Relaxed structures from a DFT study of TaCl5 adsorbed on bare Mo(110)

They can include metastable forms and reference structures, such as a clean host or a free molecule. Learned potentials proposed many of the starting structures, and made any amorphous part.

A slab (Cl5Mo64Ta), relaxed in r2SCAN+rVV10 with the first 32 atoms held:
70
Lattice="10.8912 0 0 -3.6304 10.2683 0 0 0 28" pbc="T T F"
Mo 0.908 1.284 5
Mo 3.63 1.284 5
Mo 6.353 1.284 5
Mo 9.076 1.284 5
Mo 0 3.851 5
Mo 2.723 3.851 5
Mo 5.446 3.851 5
Mo 8.168 3.851 5
Mo -0.908 6.418 5
Mo 1.815 6.418 5
Mo 4.538 6.418 5
Mo 7.261 6.418 5
Mo -1.815 8.985 5
Mo 0.908 8.985 5
Mo 3.63 8.985 5
Mo 6.353 8.985 5
Mo 0 0 7.223
Mo 2.723 0 7.223
Mo 5.446 0 7.223
Mo 8.168 0 7.223
Mo -0.908 2.567 7.223
Mo 1.815 2.567 7.223
Mo 4.538 2.567 7.223
Mo 7.261 2.567 7.223
Mo -1.815 5.134 7.223
Mo 0.908 5.134 7.223
Mo 3.63 5.134 7.223
Mo 6.353 5.134 7.223
Mo -2.723 7.701 7.223
Mo 0 7.701 7.223
Mo 2.723 7.701 7.223
Mo 5.446 7.701 7.223
Mo 6.359 1.316 9.439
Mo 9.079 1.279 9.436
Mo 2.735 3.845 9.45
Mo 8.155 3.848 9.45
Mo 5.438 3.858 9.447
Mo 7.258 6.398 9.437
Mo 0.922 8.989 9.433
Mo 3.624 8.997 9.444
Mo 0.914 1.276 9.456
Mo 3.646 1.29 9.452
Mo -0.008 3.857 9.461
Mo -0.929 6.402 9.453
Mo 1.804 6.418 9.469
Mo 4.529 6.421 9.454
Mo -1.804 8.98 9.494
Mo 6.364 8.978 9.464
Mo 7.301 2.591 11.531
Mo 5.514 0.053 11.592
Mo 10.798 0.073 11.627
Mo -0.892 2.542 11.575
Mo 1.798 2.548 11.559
Mo 4.465 2.572 11.646
Mo 0.969 5.061 11.607
Mo 3.651 5.108 11.587
Mo 6.368 5.143 11.578
Mo -1.839 5.21 11.614
Mo 5.446 7.694 11.553
Mo 8.133 7.721 11.635
Mo 4.559 10.252 11.59
Mo 0.071 7.705 11.727
Mo 2.711 7.698 11.706
Mo -0.896 10.146 11.66
Cl -0.369 5.905 13.53
Cl -2.552 9.424 13.553
Ta 1.235 9.046 13.792
Cl 4.912 1.245 13.877
Cl 2.952 7.468 14.238
Cl -0.013 8.841 15.744

A slab (Cl5Mo64Ta), relaxed in r2SCAN+rVV10 with the first 32 atoms held:
70
Lattice="10.8912 0 0 -3.6304 10.2683 0 0 0 28" pbc="T T F"
Mo 0.908 1.284 5
Mo 3.63 1.284 5
Mo 6.353 1.284 5
Mo 9.076 1.284 5
Mo 0 3.851 5
Mo 2.723 3.851 5
Mo 5.446 3.851 5
Mo 8.168 3.851 5
Mo -0.908 6.418 5
Mo 1.815 6.418 5
Mo 4.538 6.418 5
Mo 7.261 6.418 5
Mo -1.815 8.985 5
Mo 0.908 8.985 5
Mo 3.63 8.985 5
Mo 6.353 8.985 5
Mo 0 0 7.223
Mo 2.723 0 7.223
Mo 5.446 0 7.223
Mo 8.168 0 7.223
Mo -0.908 2.567 7.223
Mo 1.815 2.567 7.223
Mo 4.538 2.567 7.223
Mo 7.261 2.567 7.223
Mo -1.815 5.134 7.223
Mo 0.908 5.134 7.223
Mo 3.63 5.134 7.223
Mo 6.353 5.134 7.223
Mo -2.723 7.701 7.223
Mo 0 7.701 7.223
Mo 2.723 7.701 7.223
Mo 5.446 7.701 7.223
Mo 0.892 1.284 9.448
Mo 3.608 1.27 9.434
Mo -0.009 3.83 9.429
Mo 5.449 3.842 9.435
Mo 7.281 6.438 9.442
Mo -1.813 9.002 9.448
Mo 3.635 9.007 9.425
Mo 6.339 1.288 9.455
Mo 9.063 1.297 9.459
Mo 2.707 3.846 9.465
Mo 8.154 3.86 9.477
Mo -0.909 6.415 9.472
Mo 1.82 6.412 9.455
Mo 4.536 6.423 9.474
Mo 0.921 8.977 9.456
Mo 6.356 8.988 9.457
Mo -0.922 10.238 11.538
Mo 4.505 2.49 11.601
Mo -0.901 2.564 11.58
Mo 1.783 2.604 11.632
Mo -1.712 5.092 11.61
Mo 3.758 5.125 11.646
Mo 0.906 5.151 11.614
Mo 2.71 7.708 11.632
Mo 8.123 7.7 11.617
Mo -0.044 7.755 11.571
Mo 5.386 7.765 11.571
Mo 1.831 10.222 11.581
Mo 4.525 10.265 11.572
Mo 7.246 10.255 11.581
Mo 7.233 2.565 11.721
Mo 6.325 5.147 11.696
Cl 2.293 6.069 13.509
Cl 7.919 6.056 13.526
Ta 5.361 3.773 13.795
Cl 3.226 2.529 13.892
Cl 7.368 2.599 14.273
Cl 4.962 5.162 15.604

A slab (Cl5Mo64Ta), relaxed in rev-vdW-DF2 with the first 32 atoms held:
70
Lattice="10.9054 0 0 -3.6351 10.2817 0 0 0 28.0364" pbc="T T F"
Mo 0.909 1.286 5.007
Mo 3.635 1.286 5.007
Mo 6.361 1.286 5.007
Mo 9.088 1.286 5.007
Mo 0 3.856 5.007
Mo 2.727 3.856 5.007
Mo 5.453 3.856 5.007
Mo 8.179 3.856 5.007
Mo -0.909 6.426 5.007
Mo 1.817 6.426 5.007
Mo 4.544 6.426 5.007
Mo 7.27 6.426 5.007
Mo -1.817 8.997 5.007
Mo 0.909 8.997 5.007
Mo 3.635 8.997 5.007
Mo 6.361 8.997 5.007
Mo 0 0 7.232
Mo 2.727 0 7.232
Mo 5.453 0 7.232
Mo 8.179 0 7.232
Mo -0.909 2.57 7.232
Mo 1.817 2.57 7.232
Mo 4.544 2.57 7.232
Mo 7.27 2.57 7.232
Mo -1.817 5.141 7.232
Mo 0.909 5.141 7.232
Mo 3.635 5.141 7.232
Mo 6.361 5.141 7.232
Mo -2.727 7.711 7.232
Mo 0 7.711 7.232
Mo 2.727 7.711 7.232
Mo 5.453 7.711 7.232
Mo 3.623 1.273 9.449
Mo 4.555 6.438 9.449
Mo 0.908 1.285 9.457
Mo 6.363 1.28 9.469
Mo 9.089 1.287 9.459
Mo 0.019 3.845 9.484
Mo 2.741 3.83 9.459
Mo 5.438 3.882 9.459
Mo 8.16 3.866 9.484
Mo -0.911 6.424 9.459
Mo 1.816 6.431 9.469
Mo 7.271 6.426 9.457
Mo -1.822 8.988 9.474
Mo 0.923 8.987 9.469
Mo 3.621 9.005 9.469
Mo 6.366 9.005 9.474
Mo -0.007 0.024 11.599
Mo 8.187 0.002 11.603
Mo 4.511 2.494 11.603
Mo -0.897 2.555 11.589
Mo 7.313 2.555 11.569
Mo 0.866 5.157 11.568
Mo 3.668 5.217 11.604
Mo 9.077 5.156 11.588
Mo -0.008 7.709 11.603
Mo 5.484 7.73 11.558
Mo 8.186 7.686 11.599
Mo -0.94 10.262 11.558
Mo 1.855 2.587 11.741
Mo 6.323 5.123 11.74
Mo 2.672 7.739 11.671
Mo 1.873 10.253 11.671
Cl 4.994 1.489 13.911
Ta 4.089 3.853 13.891
Cl 3.183 6.214 13.914
Cl 1.79 2.941 14.175
Cl 6.391 4.761 14.173
Cl 4.092 3.851 16.29

A slab (Cl5Mo64Ta), relaxed in vdW-DF2 with the first 32 atoms held:
70
Lattice="11.1831 0 0 -3.7277 10.5435 0 0 0 28.7504" pbc="T T F"
Mo 0.932 1.318 5.134
Mo 3.727 1.318 5.134
Mo 6.523 1.318 5.134
Mo 9.319 1.318 5.134
Mo 0 3.954 5.134
Mo 2.796 3.954 5.134
Mo 5.592 3.954 5.134
Mo 8.387 3.954 5.134
Mo -0.932 6.59 5.134
Mo 1.864 6.59 5.134
Mo 4.66 6.59 5.134
Mo 7.456 6.59 5.134
Mo -1.864 9.226 5.134
Mo 0.932 9.226 5.134
Mo 3.727 9.226 5.134
Mo 6.523 9.226 5.134
Mo 0 0 7.417
Mo 2.796 0 7.417
Mo 5.592 0 7.417
Mo 8.387 0 7.417
Mo -0.932 2.636 7.417
Mo 1.864 2.636 7.417
Mo 4.66 2.636 7.417
Mo 7.456 2.636 7.417
Mo -1.864 5.272 7.417
Mo 0.932 5.272 7.417
Mo 3.727 5.272 7.417
Mo 6.523 5.272 7.417
Mo -2.796 7.907 7.417
Mo 0 7.907 7.417
Mo 2.796 7.907 7.417
Mo 5.592 7.907 7.417
Mo 0.933 1.32 9.701
Mo 3.714 1.311 9.698
Mo 6.522 1.314 9.713
Mo 9.323 1.317 9.7
Mo 0.021 3.939 9.728
Mo 2.815 3.927 9.714
Mo 5.572 3.98 9.714
Mo 8.366 3.968 9.728
Mo -0.935 6.59 9.7
Mo 1.865 6.593 9.713
Mo 4.673 6.596 9.698
Mo 7.454 6.588 9.701
Mo -1.867 9.217 9.716
Mo 0.946 9.216 9.711
Mo 3.714 9.235 9.712
Mo 6.527 9.233 9.716
Mo 7.507 2.623 11.85
Mo 0.88 5.285 11.849
Mo -0.008 0.026 11.893
Mo -0.923 2.613 11.882
Mo 4.622 2.565 11.928
Mo -1.872 5.294 11.882
Mo 3.766 5.343 11.929
Mo -2.788 7.882 11.893
Mo -0.011 7.911 11.898
Mo 2.741 7.941 11.95
Mo 5.629 7.935 11.851
Mo -0.969 10.516 11.85
Mo 4.671 10.54 11.898
Mo 1.919 10.509 11.95
Mo 1.903 2.647 12.052
Mo 6.483 5.261 12.052
Ta 4.194 3.953 14.314
Cl 5.176 1.581 14.351
Cl 3.209 6.322 14.353
Cl 1.868 2.958 14.579
Cl 6.521 4.944 14.578
Cl 4.196 3.951 16.759

A slab (Cl5Mo64Ta), relaxed in rev-vdW-DF2 with the first 32 atoms held:
70
Lattice="10.9054 0 0 -3.6351 10.2817 0 0 0 28.0364" pbc="T T F"
Mo 0.909 1.286 5.007
Mo 3.635 1.286 5.007
Mo 6.361 1.286 5.007
Mo 9.088 1.286 5.007
Mo 0 3.856 5.007
Mo 2.727 3.856 5.007
Mo 5.453 3.856 5.007
Mo 8.179 3.856 5.007
Mo -0.909 6.426 5.007
Mo 1.817 6.426 5.007
Mo 4.544 6.426 5.007
Mo 7.27 6.426 5.007
Mo -1.817 8.997 5.007
Mo 0.909 8.997 5.007
Mo 3.635 8.997 5.007
Mo 6.361 8.997 5.007
Mo 0 0 7.232
Mo 2.727 0 7.232
Mo 5.453 0 7.232
Mo 8.179 0 7.232
Mo -0.909 2.57 7.232
Mo 1.817 2.57 7.232
Mo 4.544 2.57 7.232
Mo 7.27 2.57 7.232
Mo -1.817 5.141 7.232
Mo 0.909 5.141 7.232
Mo 3.635 5.141 7.232
Mo 6.361 5.141 7.232
Mo -2.727 7.711 7.232
Mo 0 7.711 7.232
Mo 2.727 7.711 7.232
Mo 5.453 7.711 7.232
Mo 3.613 1.271 9.445
Mo -0.008 3.836 9.441
Mo 5.457 3.846 9.448
Mo 3.637 9.018 9.437
Mo 0.894 1.287 9.457
Mo 6.348 1.291 9.467
Mo 9.074 1.298 9.47
Mo 2.711 3.853 9.477
Mo 8.165 3.865 9.49
Mo -0.912 6.422 9.482
Mo 1.823 6.42 9.465
Mo 4.541 6.431 9.485
Mo 7.288 6.444 9.452
Mo -1.817 9.013 9.457
Mo 0.924 8.99 9.466
Mo 6.365 8.999 9.468
Mo 4.516 2.485 11.613
Mo -0.898 2.567 11.598
Mo 1.782 2.611 11.643
Mo -1.707 5.095 11.624
Mo 0.911 5.166 11.631
Mo 2.705 7.718 11.645
Mo 8.126 7.712 11.631
Mo -0.046 7.765 11.578
Mo 5.396 7.776 11.582
Mo 1.833 10.235 11.599
Mo -0.926 10.251 11.555
Mo 4.53 10.278 11.587
Mo 7.255 10.271 11.596
Mo 7.247 2.572 11.73
Mo 3.765 5.126 11.655
Mo 6.339 5.154 11.716
Cl 2.33 6.066 13.528
Cl 7.954 6.066 13.545
Ta 5.379 3.759 13.813
Cl 3.206 2.554 13.898
Cl 7.402 2.588 14.276
Cl 5.007 5.163 15.627

A slab (Cl5Mo64Ta), relaxed in vdW-DF2 with the first 32 atoms held:
70
Lattice="11.1831 0 0 -3.7277 10.5435 0 0 0 28.7504" pbc="T T F"
Mo 0.932 1.318 5.134
Mo 3.727 1.318 5.134
Mo 6.523 1.318 5.134
Mo 9.319 1.318 5.134
Mo 0 3.954 5.134
Mo 2.796 3.954 5.134
Mo 5.592 3.954 5.134
Mo 8.387 3.954 5.134
Mo -0.932 6.59 5.134
Mo 1.864 6.59 5.134
Mo 4.66 6.59 5.134
Mo 7.456 6.59 5.134
Mo -1.864 9.226 5.134
Mo 0.932 9.226 5.134
Mo 3.727 9.226 5.134
Mo 6.523 9.226 5.134
Mo 0 0 7.417
Mo 2.796 0 7.417
Mo 5.592 0 7.417
Mo 8.387 0 7.417
Mo -0.932 2.636 7.417
Mo 1.864 2.636 7.417
Mo 4.66 2.636 7.417
Mo 7.456 2.636 7.417
Mo -1.864 5.272 7.417
Mo 0.932 5.272 7.417
Mo 3.727 5.272 7.417
Mo 6.523 5.272 7.417
Mo -2.796 7.907 7.417
Mo 0 7.907 7.417
Mo 2.796 7.907 7.417
Mo 5.592 7.907 7.417
Mo 0.917 1.321 9.701
Mo 3.706 1.303 9.684
Mo 6.508 1.327 9.714
Mo 9.305 1.331 9.712
Mo -0.007 3.935 9.679
Mo 5.596 3.946 9.704
Mo 2.781 3.951 9.726
Mo 8.371 3.966 9.739
Mo -0.936 6.584 9.725
Mo 1.873 6.581 9.716
Mo 4.656 6.593 9.732
Mo 7.477 6.609 9.702
Mo -1.868 9.242 9.7
Mo 0.947 9.219 9.708
Mo 3.728 9.247 9.679
Mo 6.526 9.23 9.708
Mo -0.949 10.508 11.845
Mo 4.628 2.547 11.926
Mo -0.926 2.627 11.887
Mo 1.817 2.672 11.926
Mo -1.725 5.22 11.922
Mo 0.908 5.295 11.929
Mo 2.771 7.924 11.946
Mo 8.315 7.922 11.93
Mo -0.045 7.982 11.862
Mo 5.532 7.976 11.873
Mo 1.884 10.498 11.892
Mo 4.647 10.539 11.876
Mo 7.445 10.522 11.891
Mo 7.431 2.635 12.028
Mo 3.877 5.261 11.958
Mo 6.471 5.26 12.045
Cl 2.371 6.219 13.91
Cl 8.233 6.252 13.931
Ta 5.552 3.803 14.199
Cl 3.307 2.629 14.36
Cl 7.604 2.635 14.723
Cl 5.176 5.293 16
